Relaxed structures from a DFT study of these cases:
- Hf(NO3)4 adsorbed on a full inhibitor layer of aniline (bound by aniline → C6H6N* + ½ H2; 5.4 per nm²) on bare Cu(111)
- the reaction Hf(NO3)4 → HfN4O12* (with its ring open) at a full inhibitor layer of aniline (bound by aniline → C6H6N* + ½ H2; 5.4 per nm²) on bare Cu(111)
- the reaction [C6H5N]H* + Hf(NO3)4 → [C6H5N]Hf(NO3)3* + HNO3 at a full inhibitor layer of aniline (bound by aniline → C6H6N* + ½ H2; 5.4 per nm²) on bare Cu(111)
- Hf(NO3)4 adsorbed on a full inhibitor layer of aniline (bound by aniline → C6H6N* + ½ H2; 5.4 per nm²), less one molecule per cell, on bare Cu(111)
- the reaction Hf(NO3)4 → HfN4O12* (with its ring open) at a full inhibitor layer of aniline (bound by aniline → C6H6N* + ½ H2; 5.4 per nm²), less one molecule per cell, on bare Cu(111)
- the reaction [C6H6N]* + Hf(NO3)4 → NO3* + [C6H6N]Hf(NO3)3 at a full inhibitor layer of aniline (bound by aniline → C6H6N* + ½ H2; 5.4 per nm²), less one molecule per cell, on bare Cu(111)

They can include metastable forms and reference structures, such as a clean host or a free molecule. Learned potentials proposed many of the starting structures, and made any amorphous part.

A slab (C48Cu108H48HfN12O12), relaxed in r2SCAN+rVV10 with the first 54 atoms held:
229
Lattice="13.0813 0 0 -6.5407 11.3288 0 0 0 32.5" pbc="T T F"
Cu 2.907 0 6
Cu 7.267 0 6
Cu 11.628 0 6
Cu 0.727 1.259 6
Cu 5.087 1.259 6
Cu 9.448 1.259 6
Cu -1.454 2.518 6
Cu 2.907 2.518 6
Cu 7.267 2.518 6
Cu 0.727 3.776 6
Cu 5.087 3.776 6
Cu 9.448 3.776 6
Cu -1.454 5.035 6
Cu 2.907 5.035 6
Cu 7.267 5.035 6
Cu -3.634 6.294 6
Cu 0.727 6.294 6
Cu 5.087 6.294 6
Cu -1.454 7.553 6
Cu 2.907 7.553 6
Cu 7.267 7.553 6
Cu -3.634 8.811 6
Cu 0.727 8.811 6
Cu 5.087 8.811 6
Cu -5.814 10.07 6
Cu -1.453 10.07 6
Cu 2.907 10.07 6
Cu 1.454 0 8.056
Cu 5.814 0 8.056
Cu 10.174 0 8.056
Cu -0.727 1.259 8.056
Cu 3.634 1.259 8.056
Cu 7.994 1.259 8.056
Cu 1.454 2.518 8.056
Cu 5.814 2.518 8.056
Cu 10.174 2.518 8.056
Cu -0.727 3.776 8.056
Cu 3.634 3.776 8.056
Cu 7.994 3.776 8.056
Cu -2.907 5.035 8.056
Cu 1.454 5.035 8.056
Cu 5.814 5.035 8.056
Cu -0.727 6.294 8.056
Cu 3.634 6.294 8.056
Cu 7.994 6.294 8.056
Cu -2.907 7.553 8.056
Cu 1.454 7.553 8.056
Cu 5.814 7.553 8.056
Cu -5.087 8.811 8.056
Cu -0.727 8.811 8.056
Cu 3.634 8.811 8.056
Cu -2.907 10.07 8.056
Cu 1.454 10.07 8.056
Cu 5.814 10.07 8.056
Cu 8.683 0.003 10.065
Cu 6.527 1.211 10.09
Cu 2.172 1.283 10.141
Cu 10.898 1.256 10.099
Cu 4.347 2.503 10.087
Cu 8.714 2.52 10.085
Cu 10.893 3.745 10.089
Cu 2.183 3.78 10.112
Cu 6.49 3.75 10.096
Cu 0.016 5.044 10.078
Cu 4.327 5.007 10.136
Cu 8.743 4.995 10.131
Cu -2.227 6.276 10.094
Cu 2.193 6.318 10.123
Cu 6.56 6.273 10.09
Cu 0.025 7.545 10.13
Cu 4.37 7.54 10.08
Cu -2.193 8.791 10.068
Cu 2.173 8.799 10.078
Cu -0.04 10.044 10.129
Cu 4.387 10.04 10.065
Cu -4.354 10.057 10.112
Cu -6.519 11.32 10.098
Cu -2.229 11.308 10.125
Cu -0.022 2.475 10.159
Cu 8.719 7.542 10.151
Cu 6.54 8.746 10.168
Cu -1.433 5.034 12.022
Cu -1.442 7.498 12.035
Cu 2.919 10.157 11.979
Cu 11.632 0.007 12.064
Cu 5.084 1.217 12.064
Cu 9.417 1.224 12.085
Cu 7.254 2.446 12.065
Cu 0.716 3.76 12.073
Cu 7.255 4.925 12.059
Cu 5.122 6.249 12.057
Cu 3.026 7.663 12.133
Cu -1.555 10.031 12.146
Cu 7.262 10.014 12.076
Cu 2.824 0.08 12.2
Cu -1.452 2.531 12.236
Cu 2.959 2.611 12.176
Cu 5.115 3.742 12.245
Cu 9.428 3.66 12.235
Cu 2.848 5.164 12.185
Cu 9.434 6.208 12.242
Cu 0.704 6.3 12.237
Cu -3.621 8.785 12.162
Cu 0.79 8.8 12.176
Cu 5.153 8.819 12.233
Cu 0.677 11.31 12.228
Cu 0.691 1.24 12.284
Cu 7.276 7.432 12.298
N 3.963 3.32 13.828
N 10.756 3.3 13.849
N 1.886 5.993 13.821
N 3.893 8.604 13.771
N -2.628 9.374 13.811
N 0.551 10.063 13.752
N 1.819 0.751 13.881
N 8.371 6.735 13.89
H -1.543 6.861 13.941
H 7.291 4.215 13.96
H -2.349 4.304 14.045
H 3.407 9.48 13.977
H -0.359 9.644 13.953
H 3.507 4.192 14.094
H 2.323 6.884 14.055
H 7.12 9.663 14.078
H 5.183 0.901 14.206
H 2.277 1.609 14.184
H 0.727 3.578 14.232
H -4.306 7.599 14.246
H -3.065 10.228 14.153
H 5.113 6.241 14.328
H 11.603 0.775 14.364
H 8.349 0.971 14.554
C 7.603 4.627 14.927
C -1.694 7.364 14.904
C 1.52 0.032 15.05
C 4.331 2.71 15.041
C 1.552 5.406 15.048
C 8.146 5.914 15.01
C 4.289 8.116 15.028
C -2.252 8.646 14.955
C -5.635 10.105 15.027
C 1.087 10.33 15.032
C 4.944 1.457 15.118
C 10.895 2.678 15.101
C 0.972 4.139 15.14
C 11.376 1.371 15.25
C 4.892 6.868 15.197
C 8.22 0.227 15.339
H 0.424 8.452 15.827
H 7.004 2.842 15.937
C 7.423 3.833 16.049
H -0.933 5.68 15.979
H 3.602 9.876 16.047
C -1.354 6.674 16.056
H 6.774 8.409 16.129
C 0.873 9.408 16.064
C 4.055 3.378 16.244
H 3.575 4.346 16.21
H 10.238 4.419 16.169
C 1.828 6.093 16.242
H 2.275 7.077 16.198
C 4.045 8.895 16.168
C -2.45 9.206 16.224
C 7.232 9.385 16.19
C 1.878 0.551 16.305
C 5.27 0.904 16.349
C 10.629 3.414 16.265
C 8.489 6.373 16.292
H -2.894 10.189 16.298
H 2.361 1.518 16.358
H 0.258 2.593 16.418
C 0.697 3.577 16.374
H -4.166 7.361 16.399
H -0.796 11.264 16.389
C 11.623 0.849 16.51
C 5.207 6.411 16.467
H 5.672 5.444 16.578
H 5.481 11.177 16.597
C 8.522 0.542 16.655
H 8.924 1.519 16.879
C 7.761 4.312 17.312
C -1.548 7.249 17.306
C 8.293 5.591 17.421
C 4.351 8.428 17.434
C -2.095 8.523 17.376
C 1.19 9.723 17.374
C -5.489 9.911 17.427
C 4.999 1.58 17.533
C 4.389 2.826 17.469
C 10.881 2.89 17.523
C 1.545 5.527 17.475
C -4.907 11.172 17.473
C 0.981 4.26 17.552
C 4.931 7.176 17.594
C 11.394 1.605 17.656
C 1.737 10.966 17.681
H 7.613 3.688 18.186
H -1.279 6.699 18.198
H 1.003 8.993 18.154
H -2.263 9.003 18.334
H 4.139 9.056 18.293
H 7.421 9.341 18.332
H 1.923 0.281 18.423
H 4.165 3.382 18.373
H 10.684 3.501 18.397
H 8.575 5.992 18.389
H 1.775 6.09 18.374
H 5.267 1.134 18.484
H 0.76 3.796 18.506
H 11.617 1.194 18.634
H 5.183 6.799 18.579
H 1.972 11.228 18.706
O -0.15 7.612 20.261
O -1.767 5.165 20.418
O -3.095 7.501 20.416
O -3.987 9.501 20.569
O -0.599 3.324 20.662
O 1.697 8.655 20.827
N -0.874 4.428 21.002
N -3.227 8.673 20.956
N 0.694 8.093 21.128
Hf -1.528 6.85 21.786
O -0.319 5.04 22.003
O -2.425 8.837 21.964
O 0.311 7.886 22.344
O -3.182 5.915 22.854
N -2.706 6.194 24.033
O -1.582 6.836 23.957
O -3.236 5.896 25.049

A slab (C48Cu108H48HfN12O12), relaxed in r2SCAN+rVV10 with the first 54 atoms held:
229
Lattice="13.0813 0 0 -6.5407 11.3288 0 0 0 32.5" pbc="T T F"
Cu 2.907 0 6
Cu 7.267 0 6
Cu 11.628 0 6
Cu 0.727 1.259 6
Cu 5.087 1.259 6
Cu 9.448 1.259 6
Cu -1.454 2.518 6
Cu 2.907 2.518 6
Cu 7.267 2.518 6
Cu 0.727 3.776 6
Cu 5.087 3.776 6
Cu 9.448 3.776 6
Cu -1.454 5.035 6
Cu 2.907 5.035 6
Cu 7.267 5.035 6
Cu -3.634 6.294 6
Cu 0.727 6.294 6
Cu 5.087 6.294 6
Cu -1.454 7.553 6
Cu 2.907 7.553 6
Cu 7.267 7.553 6
Cu -3.634 8.811 6
Cu 0.727 8.811 6
Cu 5.087 8.811 6
Cu -5.814 10.07 6
Cu -1.453 10.07 6
Cu 2.907 10.07 6
Cu 1.454 0 8.056
Cu 5.814 0 8.056
Cu 10.174 0 8.056
Cu -0.727 1.259 8.056
Cu 3.634 1.259 8.056
Cu 7.994 1.259 8.056
Cu 1.454 2.518 8.056
Cu 5.814 2.518 8.056
Cu 10.174 2.518 8.056
Cu -0.727 3.776 8.056
Cu 3.634 3.776 8.056
Cu 7.994 3.776 8.056
Cu -2.907 5.035 8.056
Cu 1.454 5.035 8.056
Cu 5.814 5.035 8.056
Cu -0.727 6.294 8.056
Cu 3.634 6.294 8.056
Cu 7.994 6.294 8.056
Cu -2.907 7.553 8.056
Cu 1.454 7.553 8.056
Cu 5.814 7.553 8.056
Cu -5.087 8.811 8.056
Cu -0.727 8.811 8.056
Cu 3.634 8.811 8.056
Cu -2.907 10.07 8.056
Cu 1.454 10.07 8.056
Cu 5.814 10.07 8.056
Cu 8.686 0.004 10.059
Cu 6.535 1.219 10.087
Cu 2.178 1.284 10.132
Cu 10.907 1.262 10.089
Cu -0.009 2.482 10.129
Cu 4.346 2.505 10.082
Cu 8.732 2.535 10.095
Cu -2.171 3.773 10.116
Cu 2.169 3.788 10.112
Cu 6.492 3.752 10.091
Cu -0.031 5.039 10.12
Cu 4.318 5.008 10.138
Cu 8.75 4.997 10.127
Cu -2.21 6.239 10.147
Cu 2.177 6.316 10.124
Cu 6.553 6.27 10.088
Cu 0.009 7.53 10.126
Cu 4.363 7.538 10.083
Cu 8.724 7.53 10.14
Cu -2.191 8.778 10.065
Cu 2.17 8.796 10.074
Cu -0.039 10.044 10.117
Cu 4.386 10.039 10.06
Cu -4.354 10.055 10.103
Cu -6.516 11.321 10.093
Cu -2.225 11.307 10.116
Cu 6.539 8.743 10.166
Cu -1.456 7.492 12.031
Cu 2.918 10.155 11.973
Cu 11.634 0.001 12.056
Cu 5.096 1.224 12.056
Cu 9.428 1.229 12.074
Cu 7.279 2.455 12.065
Cu 0.719 3.744 12.064
Cu 7.27 4.924 12.055
Cu 5.116 6.247 12.061
Cu 3.031 7.658 12.143
Cu -3.629 8.788 12.135
Cu -1.555 10.038 12.13
Cu 7.262 10.019 12.074
Cu 2.833 0.085 12.183
Cu -1.429 2.511 12.156
Cu 2.97 2.618 12.163
Cu 5.127 3.748 12.227
Cu 2.821 5.181 12.194
Cu 9.402 6.231 12.213
Cu 0.654 6.275 12.188
Cu 0.783 8.786 12.155
Cu 5.148 8.827 12.235
Cu 0.683 11.31 12.207
Cu 0.705 1.239 12.27
Cu 9.477 3.687 12.26
Cu 7.253 7.446 12.288
N 10.982 3.482 13.701
N 0.548 10.048 13.719
N 3.981 3.32 13.799
H -1.934 4.485 13.781
N 1.755 6.025 13.807
N 3.866 8.634 13.759
N -2.648 9.39 13.762
N 1.836 0.752 13.867
N 8.352 6.772 13.861
H -1.597 6.85 13.865
H -0.363 9.638 13.934
H 7.256 4.255 13.957
H 2.137 6.944 14.032
H 3.378 9.511 13.961
H 3.526 4.186 14.086
H 7.027 9.72 14.086
H -3.088 10.237 14.12
H 5.165 0.865 14.164
H 2.308 1.603 14.167
H 0.641 3.592 14.235
H -4.319 7.635 14.213
H 5.075 6.275 14.348
H 11.897 1.047 14.357
H 8.33 0.974 14.496
C -1.704 7.369 14.831
C 7.558 4.685 14.92
C -2.253 8.652 14.898
C 1.539 0.033 15.039
C 4.376 2.704 15.002
C 10.995 2.911 14.984
C 1.531 5.396 15.036
C 8.106 5.969 14.99
C 4.261 8.16 15.025
C -5.68 10.141 15.027
C 1.093 10.328 14.995
C 4.966 1.44 15.073
C 0.996 4.112 15.13
C 11.518 1.615 15.206
C 4.857 6.913 15.209
C 8.212 0.233 15.286
H 0.426 8.462 15.811
H 10.079 4.596 15.945
H -0.915 5.695 15.911
H 6.952 2.918 15.957
C -1.335 6.689 15.983
C 0.878 9.419 16.037
H 3.596 9.946 16.016
C 10.523 3.62 16.089
C 7.365 3.913 16.056
H 6.678 8.476 16.145
C 4.149 3.386 16.203
H 3.697 4.367 16.162
C 1.88 6.057 16.23
H 2.249 7.074 16.184
C 4.023 8.959 16.153
C -2.433 9.213 16.168
C 7.175 9.433 16.197
H -2.877 10.196 16.241
C 1.964 0.521 16.287
C 5.304 0.89 16.303
H 2.528 1.442 16.326
C 8.444 6.45 16.264
H -0.789 11.239 16.342
H 0.584 2.446 16.39
C 0.942 3.463 16.355
H -4.195 7.433 16.355
C 11.626 1.093 16.475
C 5.164 6.473 16.487
H 12.053 0.108 16.613
C 8.491 0.571 16.602
H 5.625 5.507 16.613
H 8.847 1.566 16.813
C -1.505 7.267 17.237
C 7.675 4.422 17.314
C -2.062 8.536 17.318
C 1.181 9.753 17.348
C 4.493 2.839 17.428
C 10.559 3.073 17.377
C 1.814 5.414 17.449
C 8.221 5.697 17.408
C 4.309 8.502 17.428
C -5.509 9.945 17.429
C 5.072 1.578 17.488
C 1.395 4.087 17.514
C -4.852 11.168 17.464
C 11.169 1.813 17.602
C 4.879 7.248 17.606
C 1.709 11.007 17.639
H -1.223 6.702 18.119
H 0.991 9.041 18.143
H 9.982 3.561 18.158
H 7.49 3.831 18.204
H 4.307 3.407 18.333
H 2.144 5.93 18.342
H -2.214 9.002 18.285
H 4.085 9.129 18.283
H 7.376 9.39 18.339
H 2.01 0.261 18.409
H 5.343 1.131 18.437
H 1.509 3.531 18.438
H 8.479 6.114 18.375
H 11.044 1.286 18.542
Cu -0.821 3.418 18.485
H 5.108 6.88 18.599
H 1.912 11.289 18.666
O -0.854 5.088 19.234
N -0.082 2.62 20.149
O 2.154 7.842 20.099
O 0.338 1.493 20.247
O 0.014 7.486 20.328
N 1.236 7.157 20.47
O -2.703 6.567 20.681
O 8.478 5.499 20.782
N 9.662 5.553 20.975
O 1.409 6.005 21.021
Hf -0.761 5.487 21.092
O -0.048 3.374 21.181
O 10.332 4.574 21.481
O -0.952 6.899 22.858
O -0.31 4.873 23.209
N -0.579 6.023 23.727
O -0.491 6.252 24.893

A slab (C48Cu108H48HfN12O12), relaxed in r2SCAN+rVV10 with the first 54 atoms held:
229
Lattice="13.0813 0 0 -6.5407 11.3288 0 0 0 32.5" pbc="T T F"
Cu 2.907 0 6
Cu 7.267 0 6
Cu 11.628 0 6
Cu 0.727 1.259 6
Cu 5.087 1.259 6
Cu 9.448 1.259 6
Cu -1.454 2.518 6
Cu 2.907 2.518 6
Cu 7.267 2.518 6
Cu 0.727 3.776 6
Cu 5.087 3.776 6
Cu 9.448 3.776 6
Cu -1.454 5.035 6
Cu 2.907 5.035 6
Cu 7.267 5.035 6
Cu -3.634 6.294 6
Cu 0.727 6.294 6
Cu 5.087 6.294 6
Cu -1.454 7.553 6
Cu 2.907 7.553 6
Cu 7.267 7.553 6
Cu -3.634 8.811 6
Cu 0.727 8.811 6
Cu 5.087 8.811 6
Cu -5.814 10.07 6
Cu -1.453 10.07 6
Cu 2.907 10.07 6
Cu 1.454 0 8.056
Cu 5.814 0 8.056
Cu 10.174 0 8.056
Cu -0.727 1.259 8.056
Cu 3.634 1.259 8.056
Cu 7.994 1.259 8.056
Cu 1.454 2.518 8.056
Cu 5.814 2.518 8.056
Cu 10.174 2.518 8.056
Cu -0.727 3.776 8.056
Cu 3.634 3.776 8.056
Cu 7.994 3.776 8.056
Cu -2.907 5.035 8.056
Cu 1.454 5.035 8.056
Cu 5.814 5.035 8.056
Cu -0.727 6.294 8.056
Cu 3.634 6.294 8.056
Cu 7.994 6.294 8.056
Cu -2.907 7.553 8.056
Cu 1.454 7.553 8.056
Cu 5.814 7.553 8.056
Cu -5.087 8.811 8.056
Cu -0.727 8.811 8.056
Cu 3.634 8.811 8.056
Cu -2.907 10.07 8.056
Cu 1.454 10.07 8.056
Cu 5.814 10.07 8.056
Cu 8.689 0.004 10.059
Cu 6.535 1.218 10.087
Cu 2.178 1.286 10.131
Cu 10.906 1.262 10.081
Cu -0.007 2.485 10.123
Cu 4.346 2.506 10.084
Cu 8.731 2.537 10.094
Cu -2.173 3.777 10.11
Cu 2.17 3.791 10.112
Cu 6.491 3.753 10.092
Cu -0.031 5.046 10.131
Cu 4.32 5.01 10.138
Cu 8.749 4.998 10.128
Cu -2.211 6.243 10.145
Cu 2.177 6.316 10.129
Cu 6.553 6.271 10.088
Cu 0.014 7.531 10.134
Cu 4.363 7.539 10.085
Cu 8.723 7.532 10.135
Cu -2.188 8.777 10.062
Cu 2.172 8.796 10.076
Cu -0.035 10.045 10.118
Cu 4.387 10.038 10.062
Cu -4.355 10.057 10.101
Cu -6.516 11.324 10.093
Cu -2.224 11.309 10.114
Cu 6.538 8.743 10.17
Cu 11.632 -0.001 12.049
Cu -1.447 7.488 12.036
Cu 2.92 10.153 11.976
Cu 5.096 1.227 12.056
Cu 9.425 1.228 12.07
Cu -1.425 2.518 12.13
Cu 7.273 2.456 12.062
Cu 0.724 3.749 12.062
Cu 7.269 4.926 12.054
Cu 5.115 6.248 12.062
Cu 3.026 7.648 12.149
Cu -3.629 8.787 12.123
Cu -1.546 10.041 12.121
Cu 7.259 10.02 12.071
Cu 2.832 0.092 12.178
Cu 2.967 2.622 12.167
Cu 5.121 3.752 12.232
Cu 2.822 5.177 12.197
Cu 9.409 6.237 12.209
Cu 0.68 6.283 12.216
Cu 0.788 8.791 12.164
Cu 5.143 8.823 12.247
Cu 0.685 11.313 12.212
Cu 0.703 1.244 12.266
Cu 9.47 3.688 12.26
Cu 7.255 7.444 12.29
N 10.928 3.447 13.674
N -2.646 9.416 13.734
N 0.566 10.058 13.73
N 3.964 3.333 13.808
H -1.909 4.428 13.794
N 3.859 8.596 13.776
N 1.834 0.763 13.865
H 7.255 4.272 13.932
N 1.719 6.064 13.897
N 8.369 6.781 13.859
H -1.613 6.868 13.903
H -0.345 9.652 13.945
H 3.366 9.467 13.982
H 3.517 4.204 14.093
H 2.131 6.97 14.122
H 7.092 9.699 14.066
H -3.093 10.265 14.078
H 5.157 0.885 14.171
H 11.732 0.931 14.207
H 2.295 1.62 14.166
H 0.522 3.685 14.205
H -4.309 7.645 14.216
H 5.09 6.239 14.345
H 8.348 0.984 14.5
C 10.976 2.815 14.94
C 7.601 4.674 14.894
C -1.707 7.418 14.853
C -2.251 8.706 14.885
C 1.539 0.042 15.035
C 4.367 2.721 15.012
C 8.152 5.956 14.978
C 4.264 8.115 15.036
C -5.641 10.13 15.014
C 1.113 10.34 15.005
C 4.963 1.461 15.081
C 11.44 1.5 15.092
C 0.906 4.135 15.127
C 1.483 5.416 15.09
C 4.875 6.873 15.21
C 8.232 0.247 15.294
H 0.45 8.475 15.824
H 7.011 2.887 15.903
C 7.437 3.875 16.014
H 10.226 4.515 16.016
H -0.952 5.769 15.986
C -1.347 6.776 16.028
C 0.901 9.433 16.049
H 3.588 9.886 16.044
C 10.635 3.516 16.101
H 6.75 8.44 16.117
C -2.433 9.307 16.135
C 4.147 3.406 16.213
H 3.698 4.388 16.173
C 4.031 8.907 16.17
C 7.22 9.411 16.177
H -2.878 10.29 16.174
C 1.932 0.542 16.289
C 5.319 0.919 16.309
C 11.621 0.937 16.348
H 2.472 1.477 16.337
H 0.422 2.429 16.29
C 0.833 3.426 16.299
C 1.838 6.011 16.324
C 8.517 6.41 16.255
H 2.226 7.023 16.333
H -0.764 11.272 16.348
H -4.131 7.395 16.359
H 5.474 11.262 16.427
C 5.223 6.439 16.481
C 8.515 0.588 16.608
H 5.708 5.483 16.597
H 8.887 1.579 16.818
C 7.793 4.349 17.274
C -1.512 7.4 17.258
C -2.065 8.671 17.306
C 4.511 2.867 17.436
C 10.801 2.947 17.361
C 8.333 5.625 17.384
C 4.36 8.458 17.438
C 1.197 9.775 17.359
C -5.491 9.931 17.415
C 5.097 1.61 17.495
C 11.323 1.662 17.495
C 1.312 3.957 17.518
C 1.776 5.297 17.505
C -4.875 11.176 17.461
C 4.957 7.214 17.605
C 1.727 11.029 17.648
H 10.464 3.504 18.228
H 7.642 3.733 18.153
H -1.281 6.864 18.168
H 0.991 9.072 18.158
H 1.602 3.272 18.313
H 4.342 3.438 18.342
H 4.157 9.093 18.293
H -2.22 9.161 18.26
H 7.41 9.364 18.32
H 1.973 0.273 18.41
H 5.388 1.171 18.442
H 2.156 5.751 18.415
H 8.635 6.009 18.352
H 11.463 1.222 18.476
Cu -0.38 4.391 18.535
H 5.237 6.857 18.589
H 1.926 11.319 18.673
O -1.795 5.216 19.325
N 0.116 3.496 20.271
O 0.912 2.596 20.368
O -0.469 8.944 20.377
O -2.231 7.668 20.541
O 8.854 5.582 20.694
N -0.991 7.915 20.713
O 7.624 3.779 20.759
N 8.658 4.347 20.97
Hf -2.04 5.507 21.2
O -0.472 3.915 21.318
O -0.339 6.946 21.26
O 9.69 3.765 21.478
O -2.963 6.567 22.981
O -1.416 5.109 23.322
N -2.236 5.952 23.851
O -2.313 6.143 25.024

A slab (C48Cu108H48HfN12O12, net moment 0.7 μB), relaxed in r2SCAN+rVV10 with the first 54 atoms held:
229
Lattice="13.0813 0 0 -6.5407 11.3288 0 0 0 32.5" pbc="T T F"
Cu 2.907 0 6
Cu 7.267 0 6
Cu 11.628 0 6
Cu 0.727 1.259 6
Cu 5.087 1.259 6
Cu 9.448 1.259 6
Cu -1.454 2.518 6
Cu 2.907 2.518 6
Cu 7.267 2.518 6
Cu 0.727 3.776 6
Cu 5.087 3.776 6
Cu 9.448 3.776 6
Cu -1.454 5.035 6
Cu 2.907 5.035 6
Cu 7.267 5.035 6
Cu -3.634 6.294 6
Cu 0.727 6.294 6
Cu 5.087 6.294 6
Cu -1.454 7.553 6
Cu 2.907 7.553 6
Cu 7.267 7.553 6
Cu -3.634 8.811 6
Cu 0.727 8.811 6
Cu 5.087 8.811 6
Cu -5.814 10.07 6
Cu -1.453 10.07 6
Cu 2.907 10.07 6
Cu 1.454 0 8.056
Cu 5.814 0 8.056
Cu 10.174 0 8.056
Cu -0.727 1.259 8.056
Cu 3.634 1.259 8.056
Cu 7.994 1.259 8.056
Cu 1.454 2.518 8.056
Cu 5.814 2.518 8.056
Cu 10.174 2.518 8.056
Cu -0.727 3.776 8.056
Cu 3.634 3.776 8.056
Cu 7.994 3.776 8.056
Cu -2.907 5.035 8.056
Cu 1.454 5.035 8.056
Cu 5.814 5.035 8.056
Cu -0.727 6.294 8.056
Cu 3.634 6.294 8.056
Cu 7.994 6.294 8.056
Cu -2.907 7.553 8.056
Cu 1.454 7.553 8.056
Cu 5.814 7.553 8.056
Cu -5.087 8.811 8.056
Cu -0.727 8.811 8.056
Cu 3.634 8.811 8.056
Cu -2.907 10.07 8.056
Cu 1.454 10.07 8.056
Cu 5.814 10.07 8.056
Cu 8.687 0.004 10.059
Cu 6.535 1.218 10.086
Cu 2.178 1.284 10.133
Cu 10.907 1.263 10.087
Cu -0.008 2.483 10.129
Cu 4.347 2.505 10.082
Cu 8.733 2.535 10.094
Cu -2.171 3.775 10.116
Cu 2.171 3.789 10.112
Cu 6.492 3.752 10.091
Cu -0.031 5.042 10.125
Cu 4.319 5.009 10.139
Cu 8.75 4.996 10.127
Cu -2.211 6.24 10.145
Cu 2.177 6.316 10.126
Cu 6.554 6.27 10.088
Cu 0.011 7.53 10.128
Cu 4.363 7.538 10.083
Cu 8.724 7.531 10.138
Cu -2.19 8.778 10.064
Cu 2.171 8.796 10.075
Cu -0.038 10.044 10.118
Cu 4.388 10.039 10.06
Cu -4.354 10.055 10.103
Cu -6.515 11.322 10.093
Cu -2.225 11.307 10.116
Cu 6.539 8.743 10.168
Cu -1.453 7.491 12.03
Cu 2.92 10.155 11.973
Cu 11.634 0.002 12.053
Cu 5.097 1.225 12.055
Cu 9.427 1.227 12.072
Cu 7.277 2.454 12.063
Cu 0.724 3.747 12.062
Cu 7.269 4.924 12.056
Cu 5.117 6.248 12.061
Cu 3.027 7.655 12.143
Cu -3.629 8.788 12.133
Cu -1.553 10.039 12.129
Cu 7.261 10.019 12.073
Cu 2.833 0.085 12.184
Cu -1.428 2.515 12.152
Cu 2.971 2.617 12.163
Cu 5.127 3.749 12.227
Cu 2.824 5.181 12.197
Cu 9.405 6.231 12.209
Cu 0.668 6.281 12.2
Cu 0.785 8.788 12.158
Cu 5.145 8.826 12.239
Cu 0.682 11.308 12.209
Cu 0.706 1.24 12.272
Cu 9.473 3.684 12.257
Cu 7.254 7.446 12.289
N 10.959 3.477 13.701
N 0.55 10.044 13.724
N 3.982 3.317 13.802
H -1.946 4.476 13.789
N 1.752 6.038 13.84
N 3.858 8.623 13.763
N -2.646 9.395 13.759
N 1.838 0.752 13.874
N 8.362 6.767 13.861
H -1.601 6.854 13.864
H -0.36 9.636 13.942
H 7.284 4.244 13.955
H 3.37 9.498 13.967
H 3.529 4.185 14.087
H 2.143 6.949 14.076
H 7.03 9.723 14.078
H -3.088 10.241 14.115
H 5.166 0.863 14.164
H 2.312 1.602 14.174
H 0.618 3.616 14.185
H -4.312 7.633 14.211
H 11.838 1.021 14.323
H 5.064 6.259 14.335
H 8.333 0.97 14.481
C -1.701 7.377 14.829
C 7.583 4.675 14.919
C -2.25 8.661 14.895
C 1.542 0.029 15.042
C 4.381 2.702 15.004
C 10.986 2.895 14.979
C 1.517 5.385 15.047
C 8.124 5.962 14.989
C 4.251 8.141 15.025
C -5.678 10.137 15.023
C 1.101 10.328 14.996
C 4.972 1.439 15.074
C 0.975 4.102 15.098
C 11.491 1.594 15.184
C 4.851 6.894 15.2
C 8.223 0.235 15.277
H 0.443 8.465 15.826
H -0.916 5.704 15.909
H 6.98 2.906 15.954
H 10.112 4.584 15.978
C -1.331 6.7 15.981
C 0.893 9.424 16.044
H 3.589 9.919 16.03
C 10.549 3.603 16.102
C 7.392 3.902 16.054
H 6.676 8.465 16.127
C 4.158 3.385 16.205
H 3.707 4.366 16.165
C 4.019 8.933 16.159
C -2.426 9.225 16.164
C 7.173 9.422 16.187
H -2.87 10.207 16.235
C 1.967 0.506 16.295
C 5.316 0.891 16.303
H 2.539 1.423 16.342
H 0.575 2.384 16.283
C 0.921 3.405 16.292
C 1.858 6.006 16.271
C 8.461 6.443 16.264
H 2.23 7.023 16.264
H -0.776 11.24 16.342
C 11.628 1.064 16.45
H -4.185 7.429 16.356
C 5.179 6.453 16.474
H 12.049 0.074 16.574
C 8.511 0.58 16.588
H 5.651 5.492 16.59
H 8.871 1.576 16.792
C -1.496 7.282 17.234
C 7.704 4.409 17.313
C -2.052 8.551 17.314
C 4.508 2.84 17.429
C 10.617 3.048 17.384
C 8.243 5.687 17.406
C 4.322 8.474 17.43
C 1.202 9.767 17.351
C -5.515 9.926 17.423
C 5.089 1.58 17.489
C 1.362 3.985 17.483
C 1.784 5.32 17.465
C -4.854 11.147 17.467
C 11.216 1.785 17.582
C 4.906 7.225 17.597
C 1.734 11.022 17.632
H -1.217 6.721 18.118
H 10.089 3.548 18.191
H 7.523 3.815 18.202
H 1.018 9.059 18.152
H 4.329 3.411 18.334
H -2.203 9.017 18.282
H 4.107 9.099 18.289
H 7.365 9.368 18.33
H 2.011 0.231 18.416
H 5.366 1.135 18.437
H 1.545 3.369 18.361
Cu -0.686 3.515 18.437
H 2.107 5.805 18.379
H 8.5 6.107 18.373
H 11.174 1.287 18.544
H 5.166 6.861 18.583
H 1.946 11.313 18.655
O -0.924 5.127 19.259
O 2.073 7.822 20.136
N -0.175 2.684 20.176
O 0.216 1.545 20.266
O -0.076 7.516 20.367
N 1.14 7.163 20.516
O -2.8 6.626 20.658
O 8.355 5.611 20.81
N 9.541 5.637 20.986
Hf -0.886 5.533 21.124
O 1.286 6.018 21.09
O -0.214 3.405 21.227
O 10.195 4.652 21.504
O -1.116 6.94 22.886
O -0.458 4.919 23.239
N -0.741 6.066 23.758
O -0.663 6.294 24.924
